Relaxed structures from a DFT study of these cases:
- tricarbonyl(cycloheptatriene)molybdenum adsorbed on a full inhibitor layer of acetic acid (bound by AcOH + OH* → C2H3O2* + H2O; 3.4 per nm²) on amorphous SiO2 with 4.1 OH per nm²
- the reaction [C2H3O2]* + Mo(cht)(CO)3 → [C2H3O2]Mo(cht)(CO)2* + CO (Mo(cht)(CO)3 = tricarbonyl(cycloheptatriene)molybdenum) at a full inhibitor layer of acetic acid (bound by AcOH + OH* → C2H3O2* + H2O; 3.4 per nm²) on amorphous SiO2 with 4.1 OH per nm²
- the reaction O-H* + Mo(cht)(CO)3 → O-Mo(CO)3(cht·H)* (Mo(cht)(CO)3 = tricarbonyl(cycloheptatriene)molybdenum) at a full inhibitor layer of acetic acid (bound by AcOH + OH* → C2H3O2* + H2O; 3.4 per nm²) on amorphous SiO2 with 4.1 OH per nm²
- the reaction Mo(cht)(CO)3 → Mo(cht)(CO)2* + CO (Mo(cht)(CO)3 = tricarbonyl(cycloheptatriene)molybdenum) at a full inhibitor layer of acetic acid (bound by AcOH + OH* → C2H3O2* + H2O; 3.4 per nm²) on amorphous SiO2 with 4.1 OH per nm²
- tricarbonyl(cycloheptatriene)molybdenum adsorbed on a full inhibitor layer of acetic acid (bound by AcOH + OH* → C2H3O2* + H2O; 3.4 per nm²), less one molecule per cell, on amorphous SiO2 with 4.1 OH per nm²
- the reaction O-H* + Mo(cht)(CO)3 → O-Mo(CO)3(cht·H)* (Mo(cht)(CO)3 = tricarbonyl(cycloheptatriene)molybdenum) at a full inhibitor layer of acetic acid (bound by AcOH + OH* → C2H3O2* + H2O; 3.4 per nm²), less one molecule per cell, on amorphous SiO2 with 4.1 OH per nm²
- the reaction [C2H3O2]* + Mo(cht)(CO)3 → [C2H3O2]Mo(cht)(CO)2* + CO (Mo(cht)(CO)3 = tricarbonyl(cycloheptatriene)molybdenum) at a full inhibitor layer of acetic acid (bound by AcOH + OH* → C2H3O2* + H2O; 3.4 per nm²), less one molecule per cell, on amorphous SiO2 with 4.1 OH per nm²
- the reaction Mo(cht)(CO)3 → Mo(cht)(CO)2* + CO (Mo(cht)(CO)3 = tricarbonyl(cycloheptatriene)molybdenum) at a full inhibitor layer of acetic acid (bound by AcOH + OH* → C2H3O2* + H2O; 3.4 per nm²), less one molecule per cell, on amorphous SiO2 with 4.1 OH per nm²

They can include metastable forms and reference structures, such as a clean host or a free molecule. Learned potentials proposed many of the starting structures, and made any amorphous part.

A slab (C20H30MoO68Si29), relaxed in r2SCAN+rVV10 with the first 34 atoms held:
148
Lattice="12.0481 0 0 -0.1842 12.0409 0 0 0 30" pbc="T T F"
H 6.495 8.504 6
H 1.397 2.37 6.221
H 5.891 4.253 6.189
H 11.44 11.547 6.236
O 0.269 11.591 6.618
O 0.771 2.226 6.933
O 8.161 3.645 7.092
H 10.633 4.226 7.212
Si 6.606 3.958 7.436
Si 6.571 8.685 7.449
Si 0.771 0.764 7.654
O 7.192 10.182 7.744
H 2.94 4.14 7.884
Si 9.444 3.98 8.027
O 5.941 2.668 8.148
O 7.549 7.546 8.092
O 5.076 8.57 8.086
O 2.237 0.405 8.21
O 6.488 5.182 8.481
O 9.145 0.083 8.704
O 11.695 0.874 8.784
O 9.067 5.368 8.81
O 3.884 10.753 8.875
O 9.703 2.679 8.951
Si 7.654 6.183 8.968
Si 7.948 10.878 9.001
Si 3.326 0.06 9.346
Si 10.2 1.178 9.301
Si 4.285 9.267 9.312
O 8.806 9.659 9.647
O 2.968 8.441 9.835
O 6.863 11.426 10.101
O 5.329 9.28 10.562
O 2.308 11.819 10.685
Si 3.003 4.295 9.33
O 2.996 5.89 9.475
O 4.473 1.163 9.659
Si 5.356 2.518 9.66
O 4.376 3.748 9.989
O 1.795 3.575 10.138
O 7.306 6.458 10.514
Si 2.842 7.024 10.584
O 6.534 2.633 10.784
O 10.338 1.103 10.907
Si 9.196 9.48 11.217
O 1.407 6.786 11.308
O 10.677 10.008 11.498
O 11.742 3.277 11.58
O 4.132 7.033 11.585
Si 1.315 3.309 11.668
O 9.018 7.964 11.728
Si 7.105 11.488 11.71
O 9.045 3.173 11.768
Si 10.461 2.366 11.929
Si 7.676 7.084 11.945
Si 4.976 8.397 11.923
Si 7.603 2.454 11.984
Si 1.992 0.287 12.132
O 7.924 0.874 12.079
O 8.173 10.362 12.093
O 1.971 1.919 12.215
O 0.297 11.824 12.298
O 6.417 7.951 12.505
O 1.749 4.572 12.616
O 5.864 11.301 12.74
Si 1.212 6.103 12.781
Si 11.421 10.62 12.794
O 4.006 9.244 12.893
O 7.999 5.918 13.003
O 2.744 11.583 13.218
O 10.733 1.817 13.422
O 11.746 6.076 13.395
O 0.244 9.38 13.353
O 7.073 2.84 13.476
O 1.951 7.222 13.714
O 10.349 11.245 13.87
H 5.236 4.965 14.029
Si 3.345 10.276 13.955
Si 1.147 8.489 14.358
Si 5.874 11.381 14.377
Si 10.25 0.696 14.462
O 9.284 4.217 14.535
Si 8.579 5.662 14.483
O 8.725 1.066 14.848
Si 7.36 1.939 14.806
O 6.171 0.856 14.873
H 4.057 5.951 14.939
Si 11.284 6.514 14.902
O 9.694 6.79 14.888
O 2.283 9.491 14.909
O 7.175 10.464 14.875
O 4.511 10.772 14.944
C 5.011 5.432 14.993
O 0.999 0.206 15.233
C 6.112 6.377 15.328
H 9.509 3.879 15.431
O 6.019 7.568 15.442
O 0.074 7.826 15.394
O 1.605 4.967 15.514
O 7.323 5.747 15.531
H 4.966 4.62 15.721
O 11.001 0.788 15.938
H 9.362 9.737 15.929
O 11.504 5.321 16.031
C 0.234 0.404 16.145
O 7.157 2.843 16.159
C 0.652 4.707 16.208
C 7.33 10.31 16.197
H 8.277 8.463 16.46
C 8.523 9.521 16.59
O 9.166 3.36 17.019
H 4.233 8.285 17.005
O 6.517 10.806 16.956
C 7.959 3.31 17.133
H 1.535 3.13 17.317
H 11.777 3.105 17.253
C 0.625 3.723 17.325
H 3.217 10.478 17.411
O 4.472 1.945 17.483
C 0.568 0.222 17.591
H 8.773 9.716 17.63
H 1.608 0.496 17.758
H 0.278 11.198 17.821
C 4.518 8.818 17.906
C 5.039 1.054 17.969
H 6.433 4.491 17.996
H 11.944 0.78 18.239
H 6.216 7.611 18.157
C 3.75 10.009 18.233
C 7.197 3.782 18.32
H 0.55 4.267 18.27
C 5.642 8.442 18.554
H 6.675 2.94 18.775
Mo 5.626 11.58 18.922
H 7.873 4.236 19.038
C 7.521 0.449 19.133
O 8.537 0.999 19.27
C 3.489 10.43 19.514
C 6.233 9.188 19.655
H 2.774 11.228 19.677
H 7.311 9.127 19.773
C 5.232 0.464 20.513
H 3.704 8.609 20.645
C 4.009 9.662 20.703
C 5.512 9.778 20.663
O 4.9 1.048 21.462
H 6.033 10.181 21.522
H 3.622 10.087 21.628

A slab (C20H30MoO68Si29), relaxed in r2SCAN+rVV10 with the first 34 atoms held:
148
Lattice="12.0481 0 0 -0.1842 12.0409 0 0 0 30" pbc="T T F"
H 6.495 8.504 6
H 1.397 2.37 6.221
H 5.891 4.253 6.189
H 11.44 11.547 6.236
O 0.269 11.591 6.618
O 0.771 2.226 6.933
O 8.161 3.645 7.092
H 10.633 4.226 7.212
Si 6.606 3.958 7.436
Si 6.571 8.685 7.449
Si 0.771 0.764 7.654
O 7.192 10.182 7.744
H 2.94 4.14 7.884
Si 9.444 3.98 8.027
O 5.941 2.668 8.148
O 7.549 7.546 8.092
O 5.076 8.57 8.086
O 2.237 0.405 8.21
O 6.488 5.182 8.481
O 9.145 0.083 8.704
O 11.695 0.874 8.784
O 9.067 5.368 8.81
O 3.884 10.753 8.875
O 9.703 2.679 8.951
Si 7.654 6.183 8.968
Si 7.948 10.878 9.001
Si 3.326 0.06 9.346
Si 10.2 1.178 9.301
Si 4.285 9.267 9.312
O 8.806 9.659 9.647
O 2.968 8.441 9.835
O 6.863 11.426 10.101
O 5.329 9.28 10.562
O 2.308 11.819 10.685
Si 3.005 4.292 9.33
O 3.001 5.887 9.475
O 4.475 1.161 9.658
Si 5.358 2.516 9.662
O 4.377 3.745 9.99
O 1.794 3.57 10.133
O 7.292 6.465 10.511
Si 2.841 7.023 10.582
O 6.534 2.625 10.79
O 10.343 1.103 10.906
Si 9.191 9.471 11.217
O 1.409 6.786 11.305
O 10.672 9.999 11.497
O 11.742 3.277 11.581
O 4.133 7.038 11.583
Si 1.315 3.308 11.664
O 9.006 7.956 11.73
Si 7.106 11.483 11.711
O 9.045 3.168 11.772
Si 10.463 2.363 11.932
Si 7.662 7.08 11.948
Si 4.97 8.403 11.92
Si 7.609 2.439 11.986
Si 1.989 0.287 12.13
O 7.942 0.862 12.069
O 8.163 10.348 12.095
O 1.969 1.918 12.213
O 0.295 11.819 12.287
O 6.407 7.955 12.523
O 1.756 4.571 12.605
Si 1.216 6.1 12.779
Si 11.426 10.612 12.787
O 5.869 11.31 12.75
O 4.01 9.245 12.903
O 7.967 5.909 13.004
O 2.745 11.585 13.214
O 0.257 9.375 13.335
O 10.734 1.812 13.425
O 11.744 6.077 13.376
O 7.078 2.798 13.483
O 1.956 7.22 13.709
H 5.192 6.238 13.925
O 10.36 11.234 13.87
H 5.69 4.561 14.026
Si 3.337 10.281 13.959
Si 1.148 8.483 14.351
Si 5.877 11.372 14.389
Si 10.267 0.684 14.466
O 9.232 4.224 14.53
Si 8.551 5.68 14.486
C 5.233 5.374 14.59
Si 7.382 1.918 14.827
O 6.194 0.834 14.912
O 8.738 1.033 14.852
H 4.225 5.112 14.901
Si 11.275 6.512 14.881
O 9.687 6.798 14.855
O 2.278 9.49 14.908
O 7.153 10.41 14.877
O 4.507 10.768 14.948
O 1.02 0.226 15.204
H 9.493 3.877 15.414
O 0.065 7.823 15.378
O 1.579 4.953 15.451
O 7.39 5.907 15.62
C 6.041 5.724 15.794
O 11.025 0.777 15.936
H 9.332 9.624 15.917
O 11.491 5.32 16.01
C 0.267 0.413 16.127
O 7.216 2.851 16.167
C 0.646 4.71 16.176
C 7.317 10.248 16.201
H 8.232 8.37 16.464
C 8.492 9.426 16.582
O 5.589 5.885 16.893
O 9.274 3.257 16.965
O 6.519 10.756 16.966
C 8.076 3.217 17.152
H 11.805 3.131 17.28
H 1.565 3.176 17.314
C 0.648 3.758 17.32
H 4.348 8.041 17.334
O 4.491 1.813 17.477
C 0.623 0.237 17.568
H 8.751 9.613 17.622
H 3.341 10.306 17.56
H 1.668 0.502 17.716
H 0.323 11.216 17.808
C 5.104 0.964 17.978
C 4.681 8.691 18.136
H 12.013 0.804 18.222
H 0.585 4.329 18.25
H 6.819 4.528 18.197
C 7.392 3.62 18.402
H 6.392 7.527 18.449
C 3.897 9.893 18.397
H 6.679 2.856 18.708
C 5.837 8.403 18.768
Mo 5.755 11.541 18.974
C 7.667 0.389 19.09
O 8.712 0.896 19.168
H 8.128 3.796 19.179
C 3.65 10.381 19.656
C 6.438 9.252 19.789
H 2.926 11.177 19.789
H 7.519 9.216 19.893
C 5.419 0.501 20.542
C 5.722 9.869 20.79
H 3.956 8.637 20.888
C 4.224 9.702 20.875
O 5.123 1.133 21.47
H 6.251 10.309 21.626
H 3.844 10.169 21.782

A slab (C20H30MoO68Si29), relaxed in r2SCAN+rVV10 with the first 34 atoms held:
148
Lattice="12.0481 0 0 -0.1842 12.0409 0 0 0 30" pbc="T T F"
H 6.495 8.504 6
H 1.397 2.37 6.221
H 5.891 4.253 6.189
H 11.44 11.547 6.236
O 0.269 11.591 6.618
O 0.771 2.226 6.933
O 8.161 3.645 7.092
H 10.633 4.226 7.212
Si 6.606 3.958 7.436
Si 6.571 8.685 7.449
Si 0.771 0.764 7.654
O 7.192 10.182 7.744
H 2.94 4.14 7.884
Si 9.444 3.98 8.027
O 5.941 2.668 8.148
O 7.549 7.546 8.092
O 5.076 8.57 8.086
O 2.237 0.405 8.21
O 6.488 5.182 8.481
O 9.145 0.083 8.704
O 11.695 0.874 8.784
O 9.067 5.368 8.81
O 3.884 10.753 8.875
O 9.703 2.679 8.951
Si 7.654 6.183 8.968
Si 7.948 10.878 9.001
Si 3.326 0.06 9.346
Si 10.2 1.178 9.301
Si 4.285 9.267 9.312
O 8.806 9.659 9.647
O 2.968 8.441 9.835
O 6.863 11.426 10.101
O 5.329 9.28 10.562
O 2.308 11.819 10.685
Si 3.01 4.297 9.328
O 3.015 5.892 9.468
O 4.471 1.163 9.66
Si 5.357 2.516 9.659
O 4.379 3.746 9.99
O 1.798 3.581 10.133
O 7.307 6.466 10.514
Si 2.848 7.023 10.58
O 6.541 2.628 10.772
O 10.351 1.112 10.908
Si 9.205 9.483 11.212
O 1.41 6.777 11.291
O 10.686 10.028 11.469
O 11.746 3.293 11.572
O 4.135 7.036 11.586
Si 1.319 3.318 11.662
O 9.025 7.968 11.73
Si 7.108 11.485 11.713
O 9.043 3.179 11.766
Si 10.464 2.382 11.923
Si 7.682 7.088 11.946
Si 4.979 8.399 11.921
Si 7.604 2.45 11.976
Si 2.01 0.291 12.138
O 7.935 0.872 12.071
O 8.174 10.355 12.086
O 1.969 1.923 12.208
O 0.326 11.82 12.382
O 6.416 7.946 12.52
O 1.765 4.576 12.612
Si 1.221 6.108 12.77
Si 11.4 10.617 12.795
O 5.877 11.297 12.753
O 4.007 9.258 12.879
O 8.002 5.92 13.004
O 2.77 11.62 13.246
O 0.187 9.351 13.348
O 10.738 1.847 13.42
O 11.757 6.061 13.383
O 7.049 2.835 13.457
O 1.947 7.243 13.693
H 5.404 5.309 13.797
O 10.278 11.272 13.795
Si 3.368 10.288 13.956
Si 10.239 0.708 14.434
Si 1.128 8.502 14.351
Si 5.911 11.362 14.398
Si 8.558 5.693 14.498
O 9.191 4.216 14.593
H 4.11 6.12 14.729
O 8.724 1.106 14.844
Si 7.34 1.946 14.795
C 5.072 5.618 14.79
O 6.168 0.848 14.876
Si 11.304 6.494 14.892
O 9.718 6.779 14.872
O 2.273 9.511 14.87
O 7.211 10.46 14.868
O 4.546 10.733 14.955
H 4.979 4.705 15.383
C 6.093 6.51 15.41
O 0.097 7.793 15.4
H 9.469 3.901 15.476
O 1.624 4.969 15.517
O 7.331 5.92 15.554
H 9.497 9.634 15.636
O 11.087 0.808 15.841
O 5.908 7.621 15.822
O 11.507 5.275 15.997
O 7.089 2.881 16.125
O -0.07 10.877 16.051
C 0.658 4.663 16.172
C 7.557 10.365 16.181
H 8.389 8.444 16.296
C 8.732 9.476 16.395
O 2.684 0.613 16.615
C 11.505 11.859 16.559
H 3.81 8.747 16.711
O 6.942 10.942 17.042
H 11.755 3.017 17.105
C 7.866 3.299 17.139
O 9.078 3.273 17.091
H 1.503 3.004 17.191
C 0.607 3.618 17.231
H 1.533 9.19 17.294
H 9.134 9.626 17.395
C 2.793 11.946 17.484
C 3.589 8.836 17.766
H 6.447 4.645 17.927
C 11.668 0.116 18.021
H 5.666 8.929 18.092
C 2.207 8.992 18.12
H 0.154 1.046 18.216
H 0.53 4.107 18.205
H 10.636 0.265 18.346
C 7.069 3.822 18.282
H 6.405 3.041 18.65
C 4.71 8.937 18.6
H -0.093 11.35 18.573
Mo 3.353 10.836 19.006
C 5.025 0.077 19.112
H 7.732 4.166 19.07
O 5.874 0.86 19.166
C 1.687 9.071 19.396
H 0.636 9.32 19.479
C 4.738 9.23 20.006
C 2.279 11.986 20.195
H 5.698 9.564 20.384
H 2.54 7.444 20.533
C 2.368 8.524 20.628
O 1.803 0.58 20.9
C 3.664 9.258 20.872
H 1.713 8.668 21.486
H 3.847 9.635 21.871

A slab (C10H22O65Si29), relaxed in r2SCAN+rVV10 with the first 34 atoms held:
126
Lattice="12.0481 0 0 -0.1842 12.0409 0 0 0 27.5" pbc="T T F"
H 6.495 8.504 6
H 1.397 2.37 6.221
H 5.891 4.253 6.189
H 11.44 11.547 6.235
O 0.269 11.591 6.618
O 0.771 2.226 6.933
O 8.161 3.645 7.092
H 10.633 4.226 7.212
Si 6.606 3.958 7.436
Si 6.571 8.685 7.449
Si 0.771 0.764 7.654
O 7.192 10.182 7.743
H 2.94 4.14 7.884
Si 9.444 3.98 8.027
O 5.941 2.668 8.148
O 7.549 7.546 8.092
O 5.076 8.57 8.086
O 2.237 0.405 8.21
O 6.488 5.182 8.481
O 9.145 0.083 8.704
O 11.695 0.874 8.784
O 9.067 5.368 8.81
O 3.884 10.753 8.875
O 9.703 2.679 8.951
Si 7.654 6.183 8.968
Si 7.948 10.878 9
Si 3.326 0.06 9.347
Si 10.2 1.178 9.301
Si 4.285 9.267 9.312
O 8.806 9.659 9.647
O 2.968 8.441 9.835
O 6.863 11.426 10.101
O 5.329 9.28 10.562
O 2.308 11.819 10.685
Si 3.003 4.296 9.329
O 2.998 5.891 9.475
O 4.472 1.164 9.66
Si 5.352 2.52 9.656
O 4.374 3.75 9.988
O 1.796 3.572 10.134
O 7.309 6.458 10.517
Si 2.842 7.025 10.584
O 6.543 2.65 10.76
O 10.334 1.104 10.908
Si 9.201 9.481 11.215
O 1.405 6.786 11.302
O 10.688 10.002 11.485
O 11.746 3.278 11.57
O 4.131 7.038 11.586
Si 1.32 3.307 11.664
O 9.013 7.969 11.733
Si 7.104 11.488 11.712
O 9.049 3.181 11.766
Si 10.463 2.372 11.922
Si 4.975 8.402 11.928
Si 7.6 2.472 11.966
Si 7.676 7.081 11.951
Si 2.001 0.285 12.136
O 7.899 0.888 12.077
O 8.193 10.38 12.091
O 1.974 1.918 12.215
O 0.306 11.821 12.302
O 6.413 7.946 12.519
O 1.752 4.572 12.609
O 5.874 11.263 12.742
Si 1.21 6.103 12.774
Si 11.419 10.62 12.785
O 4.009 9.243 12.907
O 8 5.919 13.015
O 2.753 11.585 13.226
O 10.735 1.835 13.42
O 7.053 2.884 13.444
O 11.745 6.067 13.389
O 0.224 9.379 13.366
O 1.946 7.224 13.706
H 5.424 5.262 13.814
O 10.335 11.259 13.843
Si 3.354 10.279 13.973
Si 10.221 0.705 14.436
Si 1.146 8.49 14.359
Si 5.881 11.385 14.381
Si 8.53 5.718 14.526
O 9.17 4.248 14.666
H 4.098 6.124 14.656
O 6.115 0.893 14.788
O 8.693 1.086 14.792
Si 7.323 1.951 14.751
C 5.055 5.623 14.776
Si 11.279 6.514 14.891
O 9.698 6.812 14.873
O 2.274 9.499 14.906
O 7.165 10.51 14.928
O 4.521 10.775 14.96
O 0.966 0.274 15.241
H 4.934 4.744 15.413
C 6.052 6.543 15.399
O 0.082 7.812 15.395
O 1.585 4.922 15.502
H 9.367 3.927 15.574
O 7.3 5.972 15.565
H 9.395 9.547 15.704
O 5.843 7.653 15.793
O 10.938 0.766 15.93
O 11.487 5.311 16.016
C 0.169 0.369 16.139
O 7.162 2.808 16.141
C 0.618 4.668 16.177
C 7.588 10.549 16.22
H 8.162 8.544 16.445
C 8.637 9.527 16.487
O 7.139 11.333 17.02
O 9.143 3.185 17.12
C 7.979 2.857 17.212
H 1.442 3.019 17.229
H 11.688 3.07 17.184
C 0.559 3.651 17.268
H 9.075 9.688 17.468
C 0.436 0.042 17.572
H 1.321 11.975 17.736
H 11.802 11.137 17.8
H 0.005 0.798 18.227
H 0.519 4.17 18.228
H 7.043 1.417 18.41
C 7.294 2.479 18.477
H 6.357 3.029 18.566
H 7.939 2.665 19.331

A slab (C10H22O65Si29), relaxed in r2SCAN+rVV10 with the first 34 atoms held:
126
Lattice="12.0481 0 0 -0.1842 12.0409 0 0 0 27.5" pbc="T T F"
H 6.495 8.504 6
H 1.397 2.37 6.221
H 5.891 4.253 6.189
H 11.44 11.547 6.235
O 0.269 11.591 6.618
O 0.771 2.226 6.933
O 8.161 3.645 7.092
H 10.633 4.226 7.212
Si 6.606 3.958 7.436
Si 6.571 8.685 7.449
Si 0.771 0.764 7.654
O 7.192 10.182 7.743
H 2.94 4.14 7.884
Si 9.444 3.98 8.027
O 5.941 2.668 8.148
O 7.549 7.546 8.092
O 5.076 8.57 8.086
O 2.237 0.405 8.21
O 6.488 5.182 8.481
O 9.145 0.083 8.704
O 11.695 0.874 8.784
O 9.067 5.368 8.81
O 3.884 10.753 8.875
O 9.703 2.679 8.951
Si 7.654 6.183 8.968
Si 7.948 10.878 9
Si 3.326 0.06 9.347
Si 10.2 1.178 9.301
Si 4.285 9.267 9.312
O 8.806 9.659 9.647
O 2.968 8.441 9.835
O 6.863 11.426 10.101
O 5.329 9.28 10.562
O 2.308 11.819 10.685
Si 3.004 4.296 9.329
O 3 5.89 9.475
O 4.473 1.164 9.66
Si 5.353 2.519 9.656
O 4.375 3.748 9.989
O 1.797 3.574 10.136
O 7.306 6.461 10.515
Si 2.843 7.025 10.584
O 6.543 2.645 10.761
O 10.338 1.104 10.908
Si 9.2 9.482 11.215
O 1.407 6.786 11.302
O 10.685 10.003 11.487
O 11.747 3.279 11.574
O 4.131 7.039 11.587
Si 1.32 3.307 11.666
O 9.013 7.969 11.733
Si 7.103 11.487 11.712
O 9.05 3.179 11.762
Si 10.465 2.372 11.923
Si 7.674 7.084 11.95
Si 4.974 8.403 11.928
Si 7.602 2.467 11.965
Si 2.001 0.285 12.136
O 7.906 0.884 12.076
O 8.188 10.376 12.091
O 1.974 1.918 12.216
O 0.306 11.82 12.303
O 6.412 7.947 12.521
O 1.754 4.572 12.613
O 5.872 11.271 12.743
Si 1.212 6.103 12.774
Si 11.417 10.621 12.787
O 4.009 9.244 12.907
O 7.995 5.919 13.011
O 2.755 11.587 13.225
O 10.736 1.833 13.421
O 7.056 2.877 13.443
O 11.748 6.066 13.39
O 0.221 9.379 13.368
O 1.946 7.224 13.709
H 5.394 5.299 13.797
O 10.334 11.26 13.845
Si 3.355 10.281 13.973
Si 10.224 0.706 14.441
Si 1.145 8.492 14.359
Si 5.886 11.383 14.384
Si 8.546 5.693 14.508
O 9.208 4.228 14.605
H 4.1 6.117 14.725
O 6.126 0.888 14.803
O 8.699 1.095 14.807
Si 7.328 1.952 14.757
C 5.057 5.606 14.79
Si 11.281 6.512 14.891
O 9.696 6.798 14.873
O 2.274 9.499 14.905
O 7.17 10.5 14.915
O 4.523 10.774 14.961
O 0.971 0.265 15.229
H 4.955 4.691 15.378
C 6.08 6.49 15.422
O 0.08 7.812 15.396
H 9.436 3.897 15.499
O 1.59 4.92 15.52
O 7.317 5.881 15.565
H 9.414 9.565 15.698
O 5.905 7.598 15.835
O 10.95 0.764 15.931
O 11.486 5.306 16.014
C 0.18 0.365 16.132
O 7.115 2.843 16.124
C 0.616 4.662 16.184
C 7.583 10.527 16.216
H 8.194 8.531 16.419
C 8.65 9.522 16.475
O 7.111 11.289 17.021
O 9.111 3.228 17.078
H 1.434 3.018 17.248
H 11.682 3.045 17.151
C 7.907 3.114 17.171
C 0.542 3.637 17.266
H 9.078 9.679 17.461
C 0.461 0.045 17.564
H 1.348 12.011 17.723
H 11.862 11.122 17.791
H 0.007 0.782 18.224
H 0.464 4.148 18.228
H 6.389 4.074 18.282
C 7.132 3.288 18.431
H 6.591 2.365 18.646
H 7.795 3.545 19.251

A slab (C20H30MoO68Si29), relaxed in r2SCAN+rVV10 with the first 34 atoms held:
148
Lattice="12.0481 0 0 -0.1842 12.0409 0 0 0 30" pbc="T T F"
H 6.495 8.504 6
H 1.397 2.37 6.221
H 5.891 4.253 6.189
H 11.44 11.547 6.235
O 0.269 11.591 6.618
O 0.771 2.226 6.933
O 8.161 3.645 7.092
H 10.633 4.226 7.212
Si 6.606 3.958 7.436
Si 6.571 8.685 7.449
Si 0.771 0.764 7.654
O 7.192 10.182 7.744
H 2.94 4.14 7.884
Si 9.444 3.98 8.027
O 5.941 2.668 8.148
O 7.549 7.546 8.092
O 5.076 8.57 8.086
O 2.237 0.405 8.21
O 6.488 5.182 8.481
O 9.145 0.083 8.704
O 11.695 0.874 8.784
O 9.067 5.368 8.81
O 3.884 10.753 8.875
O 9.703 2.679 8.951
Si 7.654 6.183 8.968
Si 7.948 10.878 9.001
Si 3.326 0.06 9.346
Si 10.2 1.178 9.301
Si 4.285 9.267 9.312
O 8.806 9.659 9.647
O 2.968 8.441 9.835
O 6.863 11.426 10.101
O 5.329 9.28 10.562
O 2.308 11.819 10.685
Si 3.026 4.311 9.319
O 3.091 5.906 9.423
Si 5.35 2.512 9.647
O 4.474 1.158 9.657
O 4.375 3.736 9.998
O 1.801 3.63 10.132
Si 2.854 7.012 10.548
O 7.377 6.392 10.565
O 6.552 2.635 10.73
O 10.334 1.106 10.913
O 1.388 6.711 11.176
Si 9.193 9.468 11.222
O 10.673 10.017 11.504
O 11.762 3.28 11.558
O 4.108 7.043 11.593
O 9.064 3.215 11.653
Si 1.333 3.343 11.658
Si 7.113 11.494 11.703
O 9.004 7.963 11.764
Si 10.46 2.404 11.89
Si 7.628 2.503 11.914
Si 4.962 8.407 11.919
Si 7.681 7.046 12.024
Si 1.968 0.309 12.118
O 7.875 0.909 12.11
O 8.2 10.391 12.086
O 1.988 1.947 12.195
O 0.256 11.891 12.292
O 6.4 7.951 12.486
O 1.741 4.607 12.616
Si 1.185 6.154 12.698
O 5.857 11.188 12.668
Si 11.326 10.727 12.802
O 4.003 9.256 12.905
O 2.699 11.597 13.213
O 7.956 6.027 13.266
O 11.724 6.103 13.316
O 10.613 1.971 13.442
O 7.159 3.043 13.371
O 1.871 7.398 13.503
O 0.091 9.536 13.522
O 10.191 11.418 13.773
H 4.916 3.501 14.046
Si 3.331 10.3 13.952
H 5.596 6.044 14.248
Si 1.095 8.563 14.337
Si 5.835 11.44 14.285
Si 10.075 0.831 14.441
O 6.012 0.984 14.441
H 4.245 7.158 14.569
Si 7.162 2.07 14.672
O 8.589 1.317 14.903
Si 8.227 6.332 14.878
Si 11.33 6.489 14.855
O 9.784 6.82 14.95
O 2.261 9.525 14.894
O 4.492 10.851 14.911
H 3.952 2.348 14.96
C 4.422 3.334 15.002
C 5.134 6.689 14.992
O 7.171 10.743 14.951
O 0.879 0.425 15.19
H 3.65 4.082 15.158
O 7.355 7.707 15.211
O 1.805 5.349 15.301
O 0.144 7.767 15.386
C 6.044 7.759 15.534
H 4.782 6.083 15.826
O 10.833 0.759 15.916
O 11.693 5.186 15.851
O 6.641 2.899 15.978
C 0.943 4.821 15.966
O 7.938 5.267 16.014
C 0.065 0.343 16.076
H 9.22 9.86 16.069
C 5.368 3.356 16.166
O 5.64 8.644 16.245
C 7.387 10.96 16.279
H 1.052 2.77 16.389
H 9.307 3.39 16.591
C 8.498 10.147 16.831
C 1.221 3.711 16.922
O 6.718 11.746 16.907
H 2.268 3.75 17.217
H 8.034 9.233 17.205
H 10.722 2.688 17.321
O 5.044 3.744 17.26
C 0.135 11.832 17.438
H 11.69 10.858 17.511
C 9.758 3.145 17.557
H 1.202 11.705 17.598
H 8.763 1.245 17.658
H 8.964 10.669 17.665
H 0.57 3.737 17.793
C 9.306 7.081 17.849
O 10.18 7.834 17.827
H 10.924 4.919 18.035
C 6.056 6.258 18.089
H 11.924 0.432 18.201
Mo 8.029 5.649 18.2
H 6.686 2.103 18.28
C 8.888 2.125 18.287
C 10.028 4.395 18.34
O 4.981 6.551 18.331
C 7.542 2.631 18.678
H 9.414 1.811 19.198
C 7.302 3.616 19.577
C 9.593 4.723 19.628
C 7.756 6.942 19.625
H 6.276 3.78 19.892
C 8.291 4.495 20.149
H 10.191 5.44 20.184
O 7.616 7.759 20.428
H 8.06 4.938 21.11
